Relaxed structures from a DFT study of gaseous TaF5(OMe2); name: (dimethyl ether)pentafluorotantalum

They can include metastable forms and fragments. An ion may have rearranged or come apart. Learned potentials proposed many of the starting structures.

The neutral form of TaF5(OMe2) (2 C, 5 F, 6 H, 1 O and 1 Ta atoms, singlet), relaxed in ωB97X-D3(BJ):
15
pbc="F F F"
Ta 0.851 -0.225 1.514
F 1.506 -1.822 0.75
F -0.042 1.413 1.823
F 2.134 0.722 0.497
F -0.704 -1.125 2.094
F 1.793 -0.297 3.107
C -1.589 0.461 -0.451
O -0.293 -0.158 -0.397
C 0.389 -0.186 -1.662
H -2.188 -0.041 -1.226
H -1.481 1.533 -0.675
H -2.056 0.327 0.531
H 1.305 -0.771 -1.527
H 0.637 0.84 -1.975
H -0.264 -0.672 -2.403

The cation of TaF5(OMe2) (2 C, 5 F, 6 H, 1 O and 1 Ta atoms, charge +1, doublet), relaxed in ωB97X-D3(BJ):
15
pbc="F F F"
Ta 1.51 -2.011 0.983
F 0.25 -3.345 0.956
F 2.045 -1.373 2.619
F 2.044 -1.17 -0.596
F 0.089 -0.703 0.947
F 2.933 -3.183 0.837
C -2.058 1.162 -0.051
O -1.236 0.892 -1.158
C 0.045 1.471 -1.254
H -1.745 0.393 0.7
H -3.096 0.97 -0.354
H -1.861 2.163 0.364
H 0.064 1.973 -2.243
H 0.75 0.618 -1.333
H 0.266 2.143 -0.417

The anion of TaF5(OMe2) (2 C, 5 F, 6 H, 1 O and 1 Ta atoms, charge -1, doublet), relaxed in ωB97X-D3(BJ):
15
pbc="F F F"
Ta 0.853 -0.083 1.489
F 1.137 -1.981 1.351
F 0.263 1.719 1.051
F 2.552 0.237 0.455
F -0.91 -0.425 2.402
F 1.732 0.316 3.187
C -1.63 -0.186 -0.505
O -0.223 -0.407 -0.528
C 0.415 0.188 -1.654
H -2.09 -0.637 -1.403
H -1.84 0.897 -0.471
H -2.01 -0.652 0.412
H 1.489 -0.012 -1.554
H 0.251 1.279 -1.647
H 0.011 -0.253 -2.584

The neutral form of TaF4(OMe2) (2 C, 4 F, 6 H, 1 O and 1 Ta atoms, doublet), relaxed in ωB97X-D3(BJ):
14
pbc="F F F"
Ta -0.762 0.827 1.514
F -1.49 2.137 0.363
F 1.047 1.414 1.701
F -2.115 1.077 2.806
F -0.564 -1.001 1.966
C -0.621 -0.301 -1.453
O 0.259 0.133 -0.412
C 1.468 -0.636 -0.349
H -1.462 0.403 -1.483
H -0.087 -0.277 -2.416
H -0.982 -1.323 -1.249
H 1.233 -1.684 -0.101
H 1.983 -0.579 -1.321
H 2.093 -0.192 0.433

The cation of TaF4(OMe2) (2 C, 4 F, 6 H, 1 O and 1 Ta atoms, charge +1, singlet), relaxed in ωB97X-D3(BJ):
14
pbc="F F F"
Ta -0.619 0.813 1.514
F -2.014 1.331 0.443
F 0.962 1.731 1.5
F -1.303 1.587 3.019
F -0.527 -0.886 2.188
C -0.589 -0.185 -1.613
O 0.068 -0.069 -0.31
C 1.334 -0.797 -0.263
H -1.512 0.402 -1.575
H 0.094 0.215 -2.374
H -0.807 -1.246 -1.794
H 1.129 -1.867 -0.401
H 1.989 -0.406 -1.053
H 1.795 -0.623 0.718

The anion of TaF4(OMe2) (2 C, 4 F, 6 H, 1 O and 1 Ta atoms, charge -1, singlet), relaxed in ωB97X-D3(BJ):
14
pbc="F F F"
Ta 0.549 1.936 1.862
F 2.171 2.68 2.555
F 1.545 1.033 0.487
F -0.462 2.825 3.222
F -1.067 1.174 1.153
C -0.521 -0.32 -1.902
O -0.503 -1.697 -1.569
C -0.111 -1.896 -0.222
H -0.839 -0.244 -2.954
H -1.221 0.242 -1.259
H 0.478 0.137 -1.782
H 0.903 -1.498 -0.033
H -0.8 -1.39 0.478
H -0.123 -2.981 -0.035
